Relaxed structures from a DFT study of an adatom of Au on free-standing monolayer GaSe

They can include metastable forms and reference structures, such as a clean host or a free molecule. Learned potentials proposed many of the starting structures, and made any amorphous part.

A slab (AuGa72Se72, charge +1), relaxed in HSE06:
145
Lattice="22.6561 0 0 -11.328 19.6207 0 0 0 21" pbc="T T F"
Se -0.014 2.195 7.078
Se 3.774 2.195 7.079
Se 7.55 2.179 7.097
Se 11.322 2.177 7.094
Se 15.094 2.177 7.094
Se 18.867 2.179 7.096
Se 9.434 5.447 7.094
Se 13.208 5.446 7.094
Se 16.983 5.447 7.094
Se -1.899 5.452 7.094
Se 1.88 5.451 7.096
Se 5.66 5.451 7.094
Se -3.783 8.716 7.095
Se -0.008 8.717 7.096
Se 3.769 8.717 7.096
Se 7.544 8.716 7.095
Se 11.32 8.713 7.094
Se 15.097 8.714 7.094
Se -5.668 11.98 7.094
Se -1.894 11.985 7.096
Se 1.88 11.986 7.096
Se 5.655 11.985 7.096
Se 9.429 11.98 7.093
Se 13.209 11.98 7.096
Se -7.546 15.241 7.078
Se 11.307 15.241 7.078
Se -3.779 15.254 7.096
Se -0.006 15.256 7.096
Se 3.767 15.256 7.096
Se 7.54 15.254 7.096
Se -9.448 18.526 7.117
Se -5.652 18.522 7.08
Se -1.889 18.527 7.094
Se 1.88 18.526 7.095
Se 5.649 18.527 7.093
Se 9.413 18.522 7.078
Ga 3.797 0.012 8.186
Ga 7.563 0.001 8.245
Ga 11.327 0 8.249
Ga 15.09 0 8.249
Ga 18.854 0.001 8.243
Ga 22.617 0.014 8.186
Ga 1.88 3.275 8.233
Ga 5.67 3.279 8.244
Ga 9.443 3.272 8.249
Ga 13.208 3.269 8.249
Ga 16.974 3.272 8.249
Ga 20.747 3.279 8.244
Ga -0.012 6.542 8.248
Ga 3.773 6.542 8.249
Ga 7.551 6.539 8.249
Ga 11.323 6.534 8.249
Ga 15.094 6.534 8.249
Ga 18.866 6.539 8.249
Ga 9.433 9.798 8.249
Ga 13.208 9.794 8.249
Ga 16.984 9.798 8.249
Ga -3.78 13.069 8.249
Ga 7.541 13.069 8.248
Ga 11.316 13.057 8.243
Ga 15.101 13.057 8.244
Ga -5.664 16.341 8.233
Ga -1.888 16.347 8.249
Ga 5.649 16.347 8.248
Ga 9.425 16.342 8.233
Ga 13.208 16.31 8.186
Ga -1.896 9.806 8.25
Ga 1.88 9.808 8.251
Ga 5.657 9.806 8.25
Ga -0.006 13.075 8.251
Ga 3.767 13.075 8.25
Ga 1.88 16.347 8.25
Ga 3.935 0.092 10.64
Ga 22.484 0.091 10.641
Ga 13.209 16.155 10.641
Ga 7.584 0.007 10.704
Ga 11.33 0.001 10.706
Ga 15.086 0.001 10.706
Ga 18.833 0.007 10.702
Ga 1.88 3.279 10.69
Ga 5.686 3.294 10.704
Ga 9.447 3.274 10.706
Ga 13.208 3.27 10.706
Ga 16.97 3.274 10.706
Ga 20.732 3.294 10.703
Ga -0.012 6.543 10.705
Ga 3.773 6.543 10.705
Ga 7.554 6.542 10.706
Ga 11.324 6.534 10.706
Ga 15.093 6.534 10.706
Ga 18.863 6.542 10.706
Ga -1.896 9.806 10.707
Ga 1.88 9.808 10.707
Ga 5.657 9.806 10.707
Ga 9.432 9.795 10.706
Ga 13.209 9.789 10.706
Ga 16.985 9.795 10.706
Ga 11.31 13.036 10.702
Ga 15.107 13.037 10.703
Ga -3.78 13.069 10.705
Ga -0.006 13.075 10.707
Ga 3.767 13.075 10.707
Ga 7.541 13.068 10.704
Ga -5.66 16.339 10.69
Ga -1.887 16.347 10.705
Ga 1.88 16.347 10.707
Ga 5.648 16.347 10.704
Ga 9.421 16.34 10.69
Se -9.449 18.526 11.552
Se -0.017 2.191 11.859
Se 3.777 2.191 11.859
Se 7.552 2.18 11.861
Se 11.324 2.177 11.864
Se 15.093 2.177 11.864
Se 18.865 2.18 11.859
Se 1.88 5.442 11.855
Se 9.435 5.448 11.864
Se 13.208 5.446 11.864
Se 16.982 5.448 11.864
Se -1.901 5.455 11.865
Se 5.661 5.455 11.865
Se -3.784 8.716 11.864
Se -0.007 8.716 11.863
Se 3.768 8.716 11.863
Se 7.545 8.716 11.864
Se 11.32 8.713 11.864
Se 15.097 8.712 11.864
Se -5.666 11.977 11.865
Se -1.895 11.987 11.863
Se 1.88 11.986 11.863
Se 5.656 11.987 11.863
Se 9.427 11.977 11.865
Se 13.208 11.977 11.86
Se -7.551 15.241 11.859
Se 11.312 15.24 11.859
Se -3.787 15.258 11.855
Se -0.008 15.256 11.863
Se 3.769 15.256 11.863
Se 7.548 15.258 11.854
Se -5.654 18.526 11.86
Se -1.885 18.526 11.865
Se 1.88 18.526 11.864
Se 5.646 18.526 11.865
Se 9.415 18.527 11.859
Au -9.467 18.52 13.922

A slab (AuGa72Se72, net moment 1 μB), relaxed in HSE06:
145
Lattice="22.6561 0 0 -11.328 19.6207 0 0 0 21" pbc="T T F"
Se 0.008 2.174 7.018
Se 3.783 2.175 7.013
Se 7.557 2.176 7.013
Se 11.332 2.176 7.013
Se 15.103 2.172 7.006
Se 18.884 2.178 7.03
Se -1.882 5.449 7.014
Se 1.893 5.448 7.013
Se 5.669 5.447 7.012
Se 9.445 5.447 7.011
Se 13.222 5.447 7.013
Se 16.998 5.455 7.006
Se -3.77 8.718 7.016
Se 0.006 8.717 7.015
Se 3.781 8.717 7.012
Se 7.557 8.717 7.011
Se 11.333 8.718 7.011
Se 15.109 8.719 7.013
Se -5.658 11.988 7.014
Se -1.882 11.988 7.014
Se 1.893 11.987 7.014
Se 5.669 11.987 7.012
Se 9.446 11.988 7.012
Se 13.222 11.988 7.012
Se -7.547 15.258 7.016
Se -3.771 15.257 7.015
Se 0.005 15.257 7.014
Se 3.782 15.257 7.015
Se 7.557 15.257 7.013
Se 11.336 15.257 7.012
Se -9.437 18.529 7.023
Se -5.66 18.527 7.016
Se -1.883 18.527 7.014
Se 1.893 18.527 7.016
Se 5.668 18.526 7.013
Se 9.449 18.527 7.018
Ga -1.876 3.271 8.166
Ga 1.898 3.268 8.168
Ga 5.669 3.267 8.166
Ga 9.444 3.267 8.165
Ga 13.22 3.266 8.165
Ga 16.985 3.274 8.156
Ga -3.77 6.538 8.167
Ga 0.007 6.538 8.168
Ga 3.782 6.537 8.166
Ga 7.557 6.537 8.164
Ga 11.332 6.538 8.164
Ga 15.109 6.539 8.165
Ga -5.659 9.808 8.167
Ga -1.881 9.808 8.168
Ga 1.894 9.807 8.167
Ga 5.669 9.807 8.165
Ga 9.445 9.807 8.164
Ga 13.22 9.808 8.165
Ga -7.547 13.078 8.167
Ga -3.77 13.077 8.168
Ga 0.006 13.077 8.168
Ga 3.782 13.076 8.167
Ga 7.557 13.077 8.165
Ga 11.334 13.077 8.165
Ga -9.435 16.346 8.17
Ga -5.658 16.347 8.169
Ga -1.883 16.347 8.168
Ga 1.893 16.346 8.168
Ga 5.67 16.346 8.168
Ga 9.447 16.343 8.168
Ga -11.324 19.618 8.179
Ga -7.546 19.618 8.171
Ga -3.771 19.618 8.167
Ga 0.004 19.618 8.167
Ga 3.781 19.617 8.167
Ga 7.557 19.61 8.166
Ga 0.002 -0.001 10.638
Ga -1.848 3.282 10.622
Ga 1.899 3.263 10.625
Ga 5.671 3.267 10.622
Ga 9.443 3.268 10.621
Ga 13.215 3.268 10.622
Ga 16.956 3.291 10.616
Ga -3.77 6.536 10.624
Ga 0.008 6.539 10.625
Ga 3.782 6.537 10.622
Ga 7.557 6.538 10.621
Ga 11.331 6.539 10.62
Ga 15.106 6.542 10.622
Ga -5.659 9.808 10.623
Ga -1.881 9.808 10.624
Ga 1.895 9.807 10.623
Ga 5.669 9.807 10.621
Ga 9.445 9.807 10.621
Ga 13.22 9.809 10.621
Ga -7.547 13.077 10.624
Ga -3.77 13.077 10.624
Ga 0.006 13.077 10.624
Ga 3.782 13.076 10.623
Ga 7.558 13.077 10.622
Ga 11.334 13.076 10.622
Ga -9.434 16.346 10.627
Ga -5.658 16.347 10.625
Ga -1.882 16.347 10.624
Ga 1.894 16.346 10.624
Ga 5.67 16.344 10.625
Ga 9.452 16.345 10.625
Ga -7.546 19.618 10.627
Ga -3.771 19.618 10.624
Ga 0.004 19.618 10.623
Ga 3.783 19.618 10.624
Ga 7.562 19.58 10.621
Se 0.012 2.18 11.795
Se 3.787 2.177 11.779
Se 7.558 2.177 11.776
Se 11.33 2.178 11.775
Se 15.1 2.177 11.782
Se 18.904 2.166 11.753
Se 1.896 5.447 11.775
Se 5.67 5.447 11.774
Se 9.445 5.448 11.774
Se 13.219 5.448 11.773
Se -1.881 5.451 11.783
Se 16.992 5.455 11.782
Se -3.771 8.717 11.775
Se 0.007 8.718 11.777
Se 3.782 8.717 11.775
Se 7.557 8.717 11.774
Se 11.333 8.718 11.774
Se 15.107 8.72 11.775
Se -5.658 11.987 11.776
Se -1.882 11.987 11.777
Se 1.894 11.987 11.776
Se 5.67 11.986 11.775
Se 9.446 11.987 11.774
Se 13.222 11.986 11.775
Se -7.545 15.257 11.778
Se -3.769 15.257 11.777
Se 0.006 15.257 11.777
Se 3.781 15.256 11.777
Se 7.559 15.255 11.775
Se 11.336 15.252 11.779
Se -9.433 18.527 11.78
Se -5.657 18.527 11.778
Se -1.882 18.527 11.776
Se 1.894 18.528 11.775
Se 5.667 18.525 11.783
Se 9.446 18.521 11.795
Au 20.031 1.507 13.994

A slab (AuGa72Se72, net moment 1 μB), relaxed in HSE06:
145
Lattice="22.6561 0 0 -11.328 19.6207 0 0 0 21" pbc="T T F"
Se -0.003 2.18 6.993
Se 3.773 2.186 6.985
Se 7.549 2.178 6.991
Se 11.326 2.178 6.989
Se 15.102 2.178 6.99
Se 18.878 2.179 6.991
Se -1.891 5.448 6.992
Se 1.885 5.449 6.994
Se 5.661 5.45 6.991
Se 9.437 5.449 6.989
Se 13.214 5.449 6.988
Se 16.99 5.449 6.99
Se -3.778 8.719 6.991
Se -0.003 8.719 6.992
Se 3.773 8.719 6.992
Se 7.549 8.719 6.99
Se 11.325 8.719 6.989
Se 15.102 8.719 6.989
Se -5.667 11.989 6.992
Se -1.891 11.989 6.992
Se 1.885 11.989 6.992
Se 5.661 11.99 6.993
Se 9.435 11.989 6.99
Se 13.214 11.989 6.991
Se -7.553 15.258 6.992
Se -3.778 15.258 6.994
Se -0.002 15.258 6.992
Se 3.774 15.259 6.993
Se 7.552 15.26 7
Se 11.322 15.258 6.996
Se -9.441 18.53 7.009
Se -5.66 18.525 6.985
Se -1.889 18.528 6.991
Se 1.886 18.528 6.99
Se 5.66 18.527 6.99
Se 9.435 18.526 6.996
Ga 3.786 0.006 8.135
Ga 11.327 -0.001 8.143
Ga 18.873 -0.001 8.146
Ga 22.647 0.002 8.145
Ga 1.885 3.269 8.146
Ga 5.662 3.27 8.143
Ga 9.439 3.269 8.142
Ga 13.214 3.269 8.142
Ga 16.989 3.269 8.143
Ga 20.764 3.269 8.147
Ga -0.004 6.539 8.146
Ga 3.774 6.54 8.145
Ga 7.55 6.54 8.143
Ga 11.326 6.539 8.142
Ga 15.101 6.538 8.142
Ga 18.877 6.539 8.144
Ga -1.891 9.809 8.145
Ga 1.885 9.809 8.145
Ga 5.661 9.809 8.145
Ga 9.437 9.809 8.143
Ga 13.213 9.808 8.143
Ga 16.989 9.808 8.144
Ga -3.778 13.077 8.146
Ga -0.003 13.078 8.145
Ga 3.773 13.079 8.146
Ga 7.549 13.078 8.148
Ga 11.324 13.074 8.146
Ga 15.101 13.077 8.146
Ga -5.666 16.348 8.146
Ga -1.889 16.349 8.145
Ga 1.886 16.349 8.145
Ga 5.661 16.349 8.148
Ga 13.213 16.341 8.145
Ga -3.777 19.619 8.143
Ga 3.773 19.619 8.143
Ga 9.438 16.35 8.157
Ga 3.815 0.022 10.595
Ga 7.555 -0.001 10.6
Ga 11.327 -0.001 10.599
Ga 15.1 -0.002 10.6
Ga 22.617 0.014 10.6
Ga 1.885 3.267 10.603
Ga 5.665 3.273 10.6
Ga 9.44 3.27 10.598
Ga 13.214 3.269 10.598
Ga 16.989 3.268 10.599
Ga 20.762 3.27 10.604
Ga -0.004 6.539 10.602
Ga 3.774 6.539 10.601
Ga 7.551 6.54 10.599
Ga 11.326 6.539 10.598
Ga 15.101 6.538 10.598
Ga 18.876 6.539 10.6
Ga -1.891 9.808 10.602
Ga 1.885 9.809 10.602
Ga 5.661 9.808 10.601
Ga 9.436 9.807 10.599
Ga 13.213 9.808 10.599
Ga 16.989 9.807 10.6
Ga -3.779 13.078 10.602
Ga -0.003 13.078 10.602
Ga 3.772 13.078 10.602
Ga 7.549 13.078 10.604
Ga 11.319 13.076 10.603
Ga 15.101 13.075 10.603
Ga -5.668 16.349 10.602
Ga -1.89 16.349 10.601
Ga 1.885 16.349 10.601
Ga 5.66 16.349 10.604
Ga 13.209 16.31 10.6
Ga 9.44 16.351 10.616
Ga 7.544 19.615 10.603
Se -9.461 18.519 11.73
Se -0.004 2.183 11.761
Se 3.779 2.187 11.761
Se 7.552 2.18 11.752
Se 11.326 2.179 11.752
Se 15.101 2.179 11.752
Se 18.875 2.178 11.753
Se -1.892 5.45 11.755
Se 1.886 5.448 11.753
Se 9.438 5.449 11.751
Se 13.213 5.449 11.751
Se 16.988 5.449 11.752
Se 5.664 5.452 11.754
Se -3.779 8.718 11.754
Se -0.003 8.719 11.755
Se 3.773 8.719 11.754
Se 7.549 8.718 11.753
Se 11.325 8.718 11.751
Se 15.101 8.718 11.752
Se -5.666 11.987 11.755
Se -1.891 11.988 11.755
Se 1.884 11.988 11.755
Se 5.66 11.988 11.755
Se 9.434 11.983 11.756
Se 13.212 11.986 11.753
Se -7.552 15.255 11.761
Se -3.779 15.259 11.753
Se -0.003 15.258 11.754
Se 3.772 15.258 11.755
Se 7.548 15.258 11.758
Se 11.324 15.251 11.771
Se -5.657 18.529 11.761
Se -1.887 18.529 11.754
Se 1.885 18.529 11.753
Se 5.655 18.529 11.756
Se 9.43 18.532 11.772
Au 12.154 17.917 14.015

A slab (AuGa72Se72, charge -1), relaxed in HSE06:
145
Lattice="22.6561 0 0 -11.328 19.6207 0 0 0 21" pbc="T T F"
Se 3.77 2.194 7.031
Se 7.551 2.18 7.039
Se 11.333 2.181 7.033
Se 15.115 2.18 7.038
Se 18.896 2.194 7.029
Se 5.666 5.454 7.041
Se 9.443 5.454 7.034
Se 13.223 5.454 7.033
Se 17.001 5.454 7.04
Se -3.769 8.725 7.049
Se 3.779 8.724 7.05
Se 7.555 8.726 7.041
Se 11.333 8.73 7.038
Se 15.112 8.726 7.04
Se 9.431 11.998 7.031
Se 13.235 11.998 7.031
Se 0.005 15.261 7.049
Se -5.655 18.519 7.031
Se -1.884 18.53 7.041
Se 1.894 18.53 7.04
Se 5.665 18.519 7.029
Se 0.005 2.151 7.109
Se -1.878 5.447 7.057
Se 1.888 5.446 7.058
Se 0.005 8.723 7.053
Se -5.662 12.001 7.057
Se -1.883 11.994 7.053
Se 1.894 11.994 7.052
Se 5.673 12.001 7.057
Se -7.575 15.28 7.109
Se -3.779 15.263 7.058
Se 3.79 15.263 7.057
Se 7.585 15.28 7.108
Se 11.333 15.275 7.129
Se -9.443 18.529 7.128
Se 9.455 18.528 7.129
Ga 3.808 0.018 8.227
Ga 11.333 0 8.19
Ga 18.858 0.019 8.223
Ga -1.887 3.265 8.221
Ga 1.897 3.265 8.222
Ga 5.656 3.267 8.191
Ga 9.442 3.271 8.185
Ga 13.224 3.271 8.184
Ga 17.01 3.267 8.19
Ga -3.769 6.54 8.199
Ga 0.005 6.541 8.209
Ga 3.779 6.54 8.2
Ga 7.555 6.545 8.19
Ga 11.333 6.547 8.184
Ga 15.112 6.545 8.189
Ga -5.66 9.817 8.199
Ga -1.882 9.814 8.204
Ga 1.893 9.814 8.204
Ga 5.671 9.817 8.2
Ga 9.444 9.827 8.191
Ga 13.223 9.827 8.191
Ga -7.556 13.085 8.222
Ga -3.773 13.085 8.209
Ga 0.005 13.083 8.204
Ga 3.784 13.085 8.209
Ga 7.567 13.085 8.222
Ga 11.333 13.054 8.225
Ga -5.664 16.361 8.222
Ga -1.886 16.354 8.2
Ga 1.897 16.354 8.199
Ga 5.675 16.362 8.221
Ga -3.783 19.615 8.191
Ga 3.793 19.616 8.19
Ga 9.462 16.363 8.315
Ga 13.204 16.365 8.315
Ga 11.335 19.604 8.315
Ga 11.333 0 10.645
Ga 5.655 3.265 10.648
Ga 9.442 3.271 10.64
Ga 13.224 3.272 10.639
Ga 17.011 3.265 10.646
Ga 7.554 6.545 10.646
Ga 11.333 6.546 10.64
Ga 15.112 6.545 10.645
Ga 9.445 9.829 10.647
Ga 13.221 9.828 10.647
Ga -3.785 19.616 10.648
Ga 3.794 19.616 10.646
Ga 1.899 3.263 10.679
Ga 20.767 3.263 10.678
Ga -3.772 6.541 10.655
Ga 0.005 6.541 10.665
Ga 3.782 6.541 10.656
Ga -5.661 9.814 10.656
Ga -1.883 9.813 10.66
Ga 1.893 9.814 10.66
Ga 5.672 9.814 10.656
Ga -3.773 13.085 10.665
Ga 0.005 13.084 10.66
Ga 3.784 13.085 10.664
Ga 7.569 13.084 10.679
Ga 11.333 13.126 10.681
Ga 15.098 13.083 10.679
Ga -5.664 16.364 10.679
Ga -1.885 16.356 10.656
Ga 1.895 16.356 10.656
Ga 5.675 16.364 10.678
Ga -7.588 19.6 10.684
Ga 7.594 19.602 10.68
Ga 9.476 16.371 10.787
Ga 13.191 16.372 10.787
Ga 11.335 19.589 10.787
Se 0.005 2.204 11.846
Se 3.794 2.191 11.821
Se 7.558 2.183 11.79
Se 11.333 2.185 11.79
Se 15.109 2.183 11.789
Se 18.872 2.19 11.82
Se -1.887 5.459 11.814
Se 1.896 5.459 11.814
Se 5.674 5.453 11.798
Se 9.447 5.452 11.791
Se 13.22 5.452 11.79
Se 16.993 5.453 11.798
Se -3.772 8.723 11.806
Se 0.005 8.726 11.812
Se 3.782 8.723 11.806
Se 7.559 8.719 11.799
Se 11.333 8.722 11.789
Se 15.107 8.719 11.798
Se -5.655 11.987 11.814
Se -1.881 11.992 11.812
Se 1.892 11.993 11.812
Se 5.666 11.988 11.814
Se 9.445 11.978 11.82
Se 13.221 11.978 11.82
Se -7.529 15.253 11.846
Se -3.764 15.263 11.814
Se 0.005 15.265 11.806
Se 3.775 15.264 11.814
Se 7.539 15.254 11.847
Se -5.646 18.541 11.821
Se -1.88 18.538 11.798
Se 1.891 18.538 11.798
Se 5.656 18.542 11.82
Se 11.334 15.257 11.964
Se -9.434 18.534 11.972
Se 9.439 18.538 11.962
Au 11.345 17.449 13.971

A slab (AuGa72Se72, charge +1), relaxed in rev-vdW-DF2:
145
Lattice="22.7553 0 0 -11.3777 19.7067 0 0 0 21" pbc="T T F"
Se 0.021 2.202 7.311
Se 18.942 2.202 7.31
Se -1.896 5.51 7.312
Se -9.449 18.593 7.31
Se 5.657 18.593 7.311
Se 9.481 18.587 7.312
Se 3.805 2.192 7.364
Se 7.588 2.191 7.362
Se 11.375 2.191 7.362
Se 15.159 2.192 7.364
Se 1.905 5.483 7.364
Se 5.694 5.476 7.364
Se 9.482 5.475 7.365
Se 13.27 5.476 7.364
Se 17.058 5.483 7.364
Se -3.796 8.767 7.357
Se 0.004 8.767 7.357
Se 3.796 8.76 7.363
Se 7.586 8.757 7.365
Se 11.377 8.757 7.365
Se 15.167 8.76 7.363
Se -5.689 12.042 7.362
Se -1.896 12.045 7.358
Se 1.897 12.042 7.362
Se 5.689 12.039 7.363
Se 9.482 12.037 7.365
Se 13.274 12.039 7.363
Se -7.579 15.32 7.357
Se -3.79 15.326 7.358
Se -0.002 15.326 7.358
Se 3.787 15.32 7.357
Se 7.582 15.315 7.365
Se 11.381 15.315 7.365
Se -5.679 18.61 7.357
Se -1.896 18.612 7.362
Se 1.887 18.61 7.357
Ga -1.897 3.309 8.427
Ga -11.354 19.694 8.424
Ga 7.562 19.695 8.425
Ga 7.591 0.002 8.543
Ga 11.372 0.002 8.543
Ga 1.907 3.29 8.515
Ga 5.706 3.292 8.546
Ga 9.482 3.288 8.546
Ga 13.258 3.292 8.546
Ga 17.056 3.29 8.515
Ga -3.794 6.582 8.526
Ga 0.001 6.582 8.527
Ga 3.808 6.579 8.546
Ga 7.59 6.571 8.547
Ga 11.373 6.571 8.547
Ga 15.155 6.579 8.546
Ga 9.482 9.847 8.547
Ga -1.896 9.86 8.538
Ga 1.901 9.857 8.543
Ga 5.693 9.851 8.546
Ga 13.271 9.851 8.546
Ga 17.062 9.857 8.543
Ga -3.792 13.138 8.541
Ga 0 13.138 8.541
Ga 3.792 13.131 8.543
Ga 7.584 13.119 8.547
Ga 11.379 13.119 8.547
Ga 15.171 13.131 8.543
Ga -9.47 16.415 8.526
Ga -5.683 16.419 8.537
Ga -1.896 16.421 8.541
Ga 1.891 16.419 8.538
Ga 5.678 16.415 8.526
Ga 9.481 16.41 8.514
Ga -7.573 19.701 8.526
Ga 3.781 19.701 8.526
Ga -1.898 3.349 10.877
Ga -11.318 19.675 10.873
Ga 7.526 19.677 10.874
Ga 7.59 0.001 11.002
Ga 11.373 0.001 11.002
Ga 1.987 3.337 10.99
Ga 5.715 3.294 11.005
Ga 9.482 3.288 11.005
Ga 13.249 3.294 11.005
Ga 16.979 3.335 10.991
Ga -3.797 6.581 10.986
Ga 0.005 6.581 10.986
Ga 3.814 6.586 11.005
Ga 7.591 6.572 11.006
Ga 11.372 6.572 11.006
Ga 15.15 6.585 11.005
Ga 9.482 9.845 11.006
Ga -5.692 9.856 11.002
Ga -1.896 9.858 10.996
Ga 1.9 9.856 11.002
Ga 5.692 9.851 11.005
Ga 13.271 9.851 11.005
Ga -7.584 13.132 11.002
Ga -3.792 13.138 11
Ga -0.001 13.138 11
Ga 3.792 13.132 11.002
Ga 7.581 13.109 11.005
Ga 11.382 13.109 11.005
Ga 9.481 16.312 10.99
Ga -9.472 16.411 10.985
Ga -5.684 16.419 10.996
Ga -1.896 16.421 10.999
Ga 1.892 16.419 10.996
Ga 5.68 16.412 10.986
Ga -7.571 19.704 10.985
Ga 3.779 19.705 10.986
Se -0.035 2.169 12.057
Se 18.998 2.169 12.061
Se 9.482 18.652 12.051
Se 3.811 2.185 12.182
Se 7.591 2.188 12.19
Se 11.372 2.188 12.189
Se 15.153 2.185 12.183
Se -1.896 5.46 12.155
Se 1.902 5.492 12.183
Se 5.694 5.477 12.19
Se 9.482 5.474 12.189
Se 13.269 5.476 12.19
Se 17.062 5.491 12.183
Se -3.791 8.755 12.177
Se -0.002 8.755 12.177
Se 3.794 8.764 12.19
Se 7.585 8.758 12.189
Se 11.378 8.758 12.189
Se 15.169 8.764 12.19
Se -5.687 12.043 12.183
Se -1.896 12.042 12.181
Se 1.895 12.043 12.183
Se 5.684 12.038 12.19
Se 9.482 12.036 12.191
Se 13.279 12.038 12.19
Se -7.587 15.33 12.177
Se -3.793 15.328 12.181
Se 0.001 15.328 12.181
Se 3.794 15.33 12.177
Se 7.572 15.313 12.184
Se 11.391 15.313 12.183
Se -9.493 18.619 12.154
Se -5.692 18.612 12.177
Se -1.896 18.61 12.183
Se 1.9 18.612 12.177
Se 5.701 18.619 12.155
Au 20.868 1.073 13.69

A slab (AuGa72Se72, net moment 1 μB), relaxed in r2SCAN+rVV10:
145
Lattice="22.5035 0 0 -11.2517 19.4886 0 0 0 21" pbc="T T F"
Se 0.002 2.17 7.145
Se 3.752 2.177 7.139
Se 7.503 2.167 7.147
Se 11.254 2.167 7.145
Se 15.005 2.166 7.146
Se 18.756 2.17 7.145
Se 5.629 5.417 7.147
Se 9.379 5.416 7.146
Se 13.13 5.415 7.146
Se 16.88 5.416 7.147
Se -3.748 8.663 7.149
Se 7.502 8.664 7.148
Se 11.254 8.664 7.147
Se 15.005 8.663 7.147
Se -1.872 11.911 7.15
Se 9.374 11.91 7.144
Se 13.132 11.91 7.145
Se -7.496 15.157 7.144
Se 0.003 15.158 7.15
Se -5.616 18.402 7.139
Se -1.871 18.407 7.147
Se 1.877 18.406 7.147
Se 5.624 18.404 7.144
Se -1.873 5.415 7.151
Se 1.877 5.416 7.152
Se 0.002 8.663 7.15
Se 3.753 8.664 7.15
Se -5.623 11.911 7.15
Se 1.878 11.911 7.151
Se 5.628 11.913 7.152
Se -3.747 15.158 7.151
Se 3.754 15.159 7.152
Se 7.506 15.161 7.159
Se 11.25 15.157 7.154
Se -9.372 18.409 7.162
Se 9.375 18.405 7.154
Ga -0.004 0.007 8.304
Ga 3.767 0.01 8.294
Ga 7.506 0.001 8.306
Ga 11.255 0.002 8.307
Ga 15.004 0.001 8.307
Ga 18.746 0.005 8.307
Ga -1.874 3.25 8.31
Ga 1.877 3.25 8.309
Ga 5.629 3.252 8.306
Ga 9.38 3.251 8.305
Ga 13.13 3.25 8.305
Ga 16.88 3.251 8.306
Ga -3.749 6.498 8.309
Ga 0.001 6.499 8.311
Ga 3.754 6.499 8.309
Ga 7.504 6.499 8.307
Ga 11.255 6.498 8.306
Ga 15.005 6.498 8.307
Ga -5.624 9.745 8.309
Ga -1.873 9.746 8.31
Ga 1.877 9.746 8.311
Ga 5.629 9.746 8.31
Ga 9.378 9.746 8.307
Ga 13.13 9.745 8.306
Ga -7.499 12.993 8.309
Ga -3.747 12.992 8.31
Ga 0.002 12.993 8.31
Ga 3.752 12.994 8.312
Ga 7.504 12.993 8.313
Ga 11.253 12.984 8.307
Ga -9.372 16.234 8.302
Ga -5.623 16.241 8.308
Ga -1.871 16.243 8.309
Ga 1.878 16.242 8.31
Ga 5.627 16.243 8.313
Ga 9.38 16.244 8.322
Ga 3.794 0.024 10.73
Ga 7.51 0.002 10.738
Ga 11.256 0.002 10.738
Ga 15.003 0.001 10.738
Ga 18.746 -0.001 10.739
Ga 22.482 0.017 10.735
Ga -1.875 3.249 10.743
Ga 1.877 3.247 10.742
Ga 5.632 3.254 10.738
Ga 9.381 3.251 10.737
Ga 13.13 3.25 10.737
Ga 16.88 3.25 10.738
Ga -3.75 6.497 10.741
Ga 0.001 6.498 10.742
Ga 3.754 6.498 10.741
Ga 7.505 6.499 10.738
Ga 11.255 6.498 10.737
Ga 15.005 6.498 10.738
Ga -5.624 9.744 10.74
Ga -1.873 9.746 10.742
Ga 1.877 9.746 10.742
Ga 5.629 9.746 10.742
Ga 9.378 9.745 10.739
Ga 13.13 9.746 10.738
Ga -7.5 12.992 10.742
Ga -3.748 12.993 10.741
Ga 0.002 12.994 10.742
Ga 3.752 12.994 10.743
Ga 7.505 12.993 10.745
Ga 11.248 12.987 10.74
Ga -5.625 16.243 10.741
Ga -1.872 16.243 10.74
Ga 1.878 16.242 10.741
Ga 5.628 16.244 10.745
Ga 13.132 16.213 10.733
Ga 9.381 16.244 10.757
Se 0.002 2.167 11.909
Se 3.759 2.174 11.904
Se 7.505 2.168 11.895
Se 11.255 2.168 11.897
Se 15.004 2.167 11.896
Se 18.752 2.167 11.898
Se -1.874 5.414 11.901
Se 1.878 5.413 11.899
Se 5.631 5.417 11.9
Se 9.38 5.415 11.897
Se 13.129 5.415 11.897
Se 16.879 5.415 11.899
Se -3.749 8.663 11.9
Se 0.002 8.663 11.902
Se 3.753 8.663 11.901
Se 7.504 8.662 11.9
Se 11.254 8.663 11.897
Se 15.004 8.662 11.899
Se -5.624 11.91 11.9
Se -1.873 11.911 11.902
Se 1.877 11.911 11.902
Se 5.628 11.911 11.902
Se 9.377 11.905 11.904
Se 13.128 11.908 11.899
Se -7.497 15.159 11.908
Se -3.749 15.16 11.899
Se 0.002 15.159 11.901
Se 3.752 15.159 11.902
Se 7.503 15.16 11.907
Se 11.258 15.159 11.919
Se -9.391 18.397 11.881
Se -5.614 18.408 11.904
Se -1.869 18.408 11.899
Se 1.876 18.408 11.899
Se 5.621 18.409 11.903
Se 9.379 18.411 11.92
Au 11.642 17.529 13.861
